Relaxed point defects in P4GeBe2Si (I-42m)

Each is one defect in a periodic cell, named by the atoms that it adds and removes. Nearby atoms may have rearranged, and its site needn't be the most stable one. Unless it was free, the lattice is the bulk crystal's, which may come from another functional.

Be in place of one Si atom (Be13Ge6P24Si5, charge -1, atomic moments summing to 0.6 μB), relaxed in r2SCAN:
48
Lattice="2.5742 -7.7226 -5.1447 2.5742 7.7226 -5.1447 7.7226 -2.5742 5.1447" pbc="T T T"
Ge 5.149 0 -10.282
Be 5.174 -2.562 -7.7
Be 7.705 -0.022 -7.695
Be 5.122 2.558 -7.697
P 3.891 -3.887 -6.546
P 6.36 -1.214 -6.536
P 3.936 1.211 -6.535
Si 5.147 -5.142 -5.153
Ge 7.679 -2.527 -5.182
Ge 2.625 2.535 -5.18
Ge 2.61 -2.542 -5.106
Be 5.149 -0.006 -5.141
Si 10.289 0.008 -5.143
Ge 7.688 2.54 -5.105
Si 5.154 5.132 -5.144
P 3.9 -6.399 -3.753
P 6.402 -3.879 -3.764
P 3.941 -1.202 -3.809
P 9.026 -1.248 -3.763
P 6.353 1.206 -3.807
P 3.903 3.877 -3.755
P 11.548 -3.891 -3.744
Be 7.715 -5.139 -2.562
Be 5.11 -2.56 -2.582
Be 10.305 -2.545 -2.55
Be 2.594 -0.033 -2.582
Be 7.705 0.034 -2.579
Be 5.185 2.556 -2.575
Be 10.297 2.573 -2.564
Be 7.724 5.147 -2.568
P 8.979 -8.973 -1.396
P 6.46 -6.461 -1.397
P 3.835 -3.837 -1.4
P 8.983 -3.826 -1.396
P 1.325 -1.319 -1.391
P 6.47 -1.32 -1.416
P 3.835 1.315 -1.404
P 8.983 1.313 -1.394
P 6.465 3.834 -1.392
Si 7.724 -2.573 -0.004
Ge 5.153 -0.007 -0.006
Si 7.729 2.578 -0.001
P 8.979 -6.459 1.384
P 6.469 -3.83 1.386
P 3.831 -1.318 1.391
P 8.994 -1.32 1.381
P 6.466 1.324 1.389
Be 7.73 0.001 2.57

Be in place of one Ge atom (Be13Ge5P24Si6, charge -2), relaxed in r2SCAN:
48
Lattice="2.5742 -7.7226 -5.1447 2.5742 7.7226 -5.1447 7.7226 -2.5742 5.1447" pbc="T T T"
Be 5.115 -2.55 -7.753
P 6.412 -1.255 -6.555
P 3.896 1.255 -6.554
P 3.903 -3.895 -6.542
Si 5.145 -0.011 -5.162
Si 5.102 -5.197 -5.117
Ge 2.577 -2.586 -5.148
Ge 7.722 -2.583 -5.145
Ge 2.576 2.573 -5.148
P 3.821 -6.478 -3.831
P 6.39 -3.907 -3.755
P 11.626 -3.818 -3.824
P 9.044 -1.249 -3.753
P 6.404 1.252 -3.758
P 3.896 3.899 -3.752
P 3.894 -1.253 -3.747
Be 5.127 -7.694 -2.623
Be 2.608 -5.172 -2.619
Be 7.716 -5.158 -2.58
Be 5.147 -2.584 -2.571
Be 10.321 -2.604 -2.615
Be 7.728 0.001 -2.571
Be 5.145 2.575 -2.574
Be 2.547 -0.036 -2.542
P 6.473 -6.492 -1.397
P 3.813 -3.828 -1.389
P 8.982 -3.83 -1.404
P 6.469 -1.323 -1.382
P 3.823 1.319 -1.395
P 8.975 1.333 -1.389
P 6.476 3.826 -1.398
P 9.045 -9.047 -1.324
P 1.251 -1.252 -1.323
Si 7.771 -7.767 -0.037
Ge 5.162 -5.145 -0.014
Si 7.739 -2.58 0.006
Si 2.529 -2.53 -0.037
Ge 5.142 0.011 0.012
Si 7.763 2.622 0.04
P 8.973 -6.468 1.396
P 6.472 -3.823 1.404
P 3.83 -1.329 1.391
P 8.979 -1.315 1.409
P 6.486 1.325 1.393
Be 7.76 -5.125 2.597
Be 5.17 -2.537 2.597
Be 7.689 -0.023 2.607
Be 7.722 -2.574 5.131

Si in place of one Be atom (Be11Ge6P24Si7, charge +2), loosely relaxed in r2SCAN:
48
Lattice="2.5742 -7.7226 -5.1447 2.5742 7.7226 -5.1447 7.7226 -2.5742 5.1447" pbc="T T T"
Be 5.146 -2.566 -7.719
Be 7.738 -0.02 -7.68
P 3.893 -3.894 -6.556
P 6.406 -1.262 -6.534
P 3.846 1.214 -6.494
Si 5.183 -5.109 -5.178
Ge 7.735 -2.582 -5.15
Ge 2.619 -2.536 -5.184
Si 10.273 -0.046 -5.173
Si 5.195 -0.02 -5.115
Ge 7.764 2.534 -5.099
Si 5.11 5.174 -5.111
P 3.933 -6.444 -3.795
P 6.415 -3.89 -3.749
P 11.548 -3.905 -3.75
P 9.034 -1.255 -3.748
P 3.894 -1.24 -3.742
P 6.405 1.26 -3.725
P 3.894 3.896 -3.727
Be 7.733 -5.15 -2.587
Si 2.575 -5.145 -2.57
Be 5.174 -2.554 -2.616
Be 10.279 -2.592 -2.62
Be 2.571 0.014 -2.577
Be 7.72 -0.009 -2.567
Be 5.146 2.577 -2.563
Be 7.712 5.14 -2.578
Be 10.275 2.589 -2.532
P 8.976 -8.978 -1.415
P 6.483 -6.463 -1.398
P 8.977 -3.825 -1.403
P 1.325 -1.311 -1.398
P 6.461 -1.323 -1.391
P 3.828 1.313 -1.397
P 8.965 1.319 -1.393
P 6.469 3.827 -1.399
P 3.884 -3.785 -1.346
Si 7.728 -2.568 -0.005
Ge 5.15 0.004 0.001
Ge 10.262 0.044 0.038
Si 7.707 2.571 -0.002
Ge 10.249 5.118 -0.032
P 8.942 -6.418 1.351
P 6.48 -3.819 1.402
P 3.83 -1.314 1.398
P 8.975 -1.318 1.403
P 6.466 1.316 1.396
Be 7.718 0.004 2.561

Ge in place of one Be atom (Be11Ge7P24Si6, charge +2), loosely relaxed in r2SCAN:
48
Lattice="2.5742 -7.7226 -5.1447 2.5742 7.7226 -5.1447 7.7226 -2.5742 5.1447" pbc="T T T"
Be 5.146 -2.566 -7.723
Be 7.74 -0.024 -7.679
P 3.892 -3.895 -6.563
P 6.403 -1.263 -6.535
P 3.811 1.184 -6.458
Si 5.185 -5.109 -5.19
Ge 7.734 -2.582 -5.15
Ge 2.615 -2.538 -5.195
Si 10.266 -0.042 -5.186
Si 5.19 -0.032 -5.106
Ge 7.77 2.54 -5.091
Si 5.121 5.185 -5.099
P 3.964 -6.477 -3.826
P 6.412 -3.893 -3.751
P 11.551 -3.899 -3.751
P 9.036 -1.252 -3.751
P 3.885 -1.251 -3.736
P 6.403 1.263 -3.727
P 3.9 3.897 -3.728
Ge 2.574 -5.148 -2.572
Be 7.73 -5.148 -2.585
Be 5.179 -2.553 -2.614
Be 10.273 -2.595 -2.621
Be 2.572 0.012 -2.572
Be 7.722 -0.005 -2.573
Be 5.151 2.579 -2.563
Be 7.713 5.142 -2.576
Be 10.273 2.592 -2.532
P 8.976 -8.978 -1.417
P 6.473 -6.458 -1.403
P 8.971 -3.82 -1.405
P 1.331 -1.321 -1.402
P 6.467 -1.318 -1.396
P 3.837 1.314 -1.402
P 8.967 1.316 -1.394
P 6.472 3.828 -1.397
P 3.913 -3.757 -1.317
Si 7.72 -2.569 -0.003
Ge 5.157 0.006 -0.001
Si 7.711 2.571 -0.001
Ge 10.254 5.111 -0.046
Ge 10.252 0.044 0.055
P 8.909 -6.39 1.322
P 6.481 -3.819 1.411
P 3.838 -1.304 1.408
P 8.967 -1.326 1.41
P 6.466 1.321 1.398
Be 7.714 0.002 2.559

P in place of one Si atom (Be24Ge12P49Si11, charge +1), relaxed in r2SCAN:
96
Lattice="-7.7226 -7.7226 -5.1447 7.7226 -7.7226 -5.1447 5.1484 -5.1484 10.2894" pbc="T T T"
P 1.325 -14.124 -8.904
Be 0.025 -12.874 -7.718
P 1.237 -16.678 -6.524
P -1.232 -14.209 -6.52
P -3.884 -11.553 -6.545
P 1.253 -11.544 -6.542
Ge 2.581 -12.869 -5.169
Si 5.144 -10.304 -5.152
Ge -2.577 -12.863 -5.124
Si -5.141 -10.296 -5.141
Si 0.001 -10.283 -5.144
Ge -2.575 -7.714 -5.137
P 1.233 -14.213 -3.771
P 1.258 -9.033 -3.753
P 6.398 -9.047 -3.758
P 3.902 -16.7 -3.749
P 3.888 -11.562 -3.748
P -1.249 -11.544 -3.746
P -3.902 -9.044 -3.738
P -1.25 -6.397 -3.748
P 3.908 -6.398 -3.737
Be 2.574 -15.467 -2.575
Be -0.018 -12.873 -2.572
Be 5.147 -12.882 -2.577
Be -2.573 -10.289 -2.567
Be 2.573 -10.296 -2.582
Be 7.7 -10.292 -2.574
Be -5.149 -7.698 -2.573
Be 0.005 -7.714 -2.572
Be 5.154 -7.744 -2.571
Be -2.569 -5.141 -2.577
Be 2.577 -5.147 -2.57
P 1.327 -16.766 -1.389
P -1.321 -14.116 -1.388
P 3.819 -14.127 -1.402
P -3.832 -11.607 -1.398
P 1.333 -11.629 -1.408
P 6.469 -11.624 -1.404
P -1.314 -8.973 -1.4
P 3.823 -8.975 -1.4
P -3.818 -6.469 -1.4
P 1.323 -6.46 -1.391
P -1.318 -3.827 -1.396
Si 2.581 -18.023 0.006
Ge 5.148 -15.458 -0.002
Ge 0.005 -15.441 0.006
Si -2.58 -12.862 0.009
Si 2.582 -12.87 0.002
Si 7.722 -12.876 -0.002
Ge 0.002 -10.303 -0.01
Ge 5.147 -10.301 -0.026
Ge 10.3 -10.301 0.022
Si -2.565 -7.723 -0.001
Si 2.572 -7.717 0.001
P 7.724 -7.725 -0.001
Ge 0.001 -5.14 0.007
P 3.826 -16.777 1.407
P 1.325 -14.12 1.398
P 6.466 -14.13 1.391
P -1.317 -11.616 1.393
P 3.839 -11.607 1.397
P 8.977 -11.625 1.397
P 1.324 -8.982 1.389
P 6.49 -8.956 1.377
P -1.316 -6.471 1.394
P 3.826 -6.466 1.401
P 1.328 -3.814 1.408
Be 2.58 -15.44 2.574
Be 7.728 -15.444 2.565
Be 0.003 -12.868 2.573
Be 5.154 -12.87 2.572
Be 10.303 -12.876 2.576
Be -2.569 -10.301 2.575
Be 2.578 -10.295 2.571
Be 7.75 -10.292 2.571
Be 0.002 -7.727 2.569
Be 5.156 -7.698 2.575
Be 2.571 -5.143 2.58
P -1.245 -14.197 3.745
P 9.043 -14.192 3.748
P 11.552 -11.552 3.749
P 1.259 -11.55 3.746
P 6.406 -11.538 3.739
P -1.251 -9.045 3.746
P 3.915 -9.05 3.736
P 1.253 -6.404 3.746
P 3.893 -14.185 3.751
Ge 7.734 -12.864 5.143
Si 0.01 -10.292 5.138
Si 5.158 -10.295 5.147
Ge 2.585 -7.723 5.132
P 1.261 -9.04 6.531
P 6.406 -9.04 6.543
P 3.895 -6.405 6.537
Be 5.151 -7.721 7.717
Ge 5.154 -5.154 10.281

P in place of one Ge atom (Be24Ge11P49Si12, charge +1), relaxed in r2SCAN:
96
Lattice="-7.7226 -7.7226 -5.1447 7.7226 -7.7226 -5.1447 5.1484 -5.1484 10.2894" pbc="T T T"
P 1.264 -14.183 -8.949
Be -0.017 -12.881 -7.721
P 1.266 -11.567 -6.554
P 1.258 -16.697 -6.53
P -1.255 -14.178 -6.528
P -3.912 -11.525 -6.542
Si 0.006 -10.304 -5.153
Si 5.162 -10.287 -5.175
Si 0.006 -15.435 -5.133
Ge -2.586 -12.854 -5.133
Ge 2.591 -12.863 -5.14
P -7.719 -7.723 -5.145
P -1.248 -11.547 -3.751
P 1.26 -9.049 -3.756
P 6.463 -8.985 -3.804
P -1.249 -6.404 -3.751
P 3.897 -16.718 -3.735
P 1.266 -14.182 -3.743
P 3.922 -11.527 -3.746
P -3.888 -9.04 -3.744
P 3.892 -6.402 -3.737
Be 2.586 -15.443 -2.572
Be 0.006 -12.867 -2.571
Be 5.157 -12.867 -2.569
Be -2.567 -10.299 -2.569
Be 2.583 -10.292 -2.573
Be 7.75 -10.282 -2.578
Be -5.158 -7.744 -2.575
Be 0.003 -7.727 -2.576
Be 5.169 -7.697 -2.574
Be -2.578 -5.162 -2.577
Be 2.57 -5.14 -2.563
P 1.351 -16.784 -1.4
P -1.308 -14.132 -1.401
P 3.826 -14.117 -1.391
P 1.332 -11.618 -1.398
P 6.478 -11.599 -1.405
P -1.32 -8.975 -1.398
P 3.855 -8.98 -1.409
P -3.84 -6.474 -1.4
P 1.324 -6.472 -1.399
P -1.32 -3.835 -1.408
P 3.886 -19.327 -1.339
Si 2.586 -18.026 0.033
Ge 0.016 -15.454 -0.002
Ge 5.152 -15.428 0.002
Si 2.573 -12.864 0.012
Si 7.738 -12.858 0.002
Ge -5.139 -10.303 0.005
Ge 0.01 -10.295 -0.013
Ge 5.161 -10.295 0.005
Si -2.576 -7.735 0.002
Si 2.588 -7.722 -0.012
Ge -0.002 -5.156 -0.004
Si 2.565 -2.564 0.031
P 3.834 -16.757 1.403
P 1.309 -14.127 1.409
P 6.476 -14.111 1.392
P -1.315 -11.618 1.384
P 3.832 -11.612 1.398
P 8.998 -11.614 1.411
P 1.329 -8.975 1.384
P 6.477 -8.972 1.404
P -1.326 -6.471 1.39
P 3.827 -6.47 1.393
P 1.319 -3.838 1.4
Be 2.574 -15.435 2.579
Be 7.72 -15.446 2.562
Be 5.154 -12.861 2.575
Be 10.314 -12.894 2.579
Be -0.011 -12.849 2.578
Be -2.546 -10.311 2.578
Be 2.58 -10.29 2.567
Be 7.731 -10.297 2.577
Be 0.005 -7.72 2.56
Be 5.151 -7.721 2.573
Be 2.579 -5.156 2.578
P 3.905 -14.191 3.746
P 9.04 -14.191 3.742
P 1.262 -11.552 3.742
P -1.254 -9.035 3.744
P 3.898 -9.044 3.749
P 1.25 -6.402 3.749
P 3.9 -3.899 3.746
P 6.405 -11.538 3.757
Ge 2.584 -12.873 5.141
Ge 7.722 -12.866 5.144
Si -0.008 -10.307 5.116
Ge 2.561 -7.74 5.133
Si 5.154 -5.157 5.138
Si 5.15 -10.284 5.156
P 1.233 -9.068 6.542
P 3.886 -6.413 6.529
P 6.411 -9.024 6.554
Be 5.127 -7.71 7.719
P 6.414 -6.413 8.947
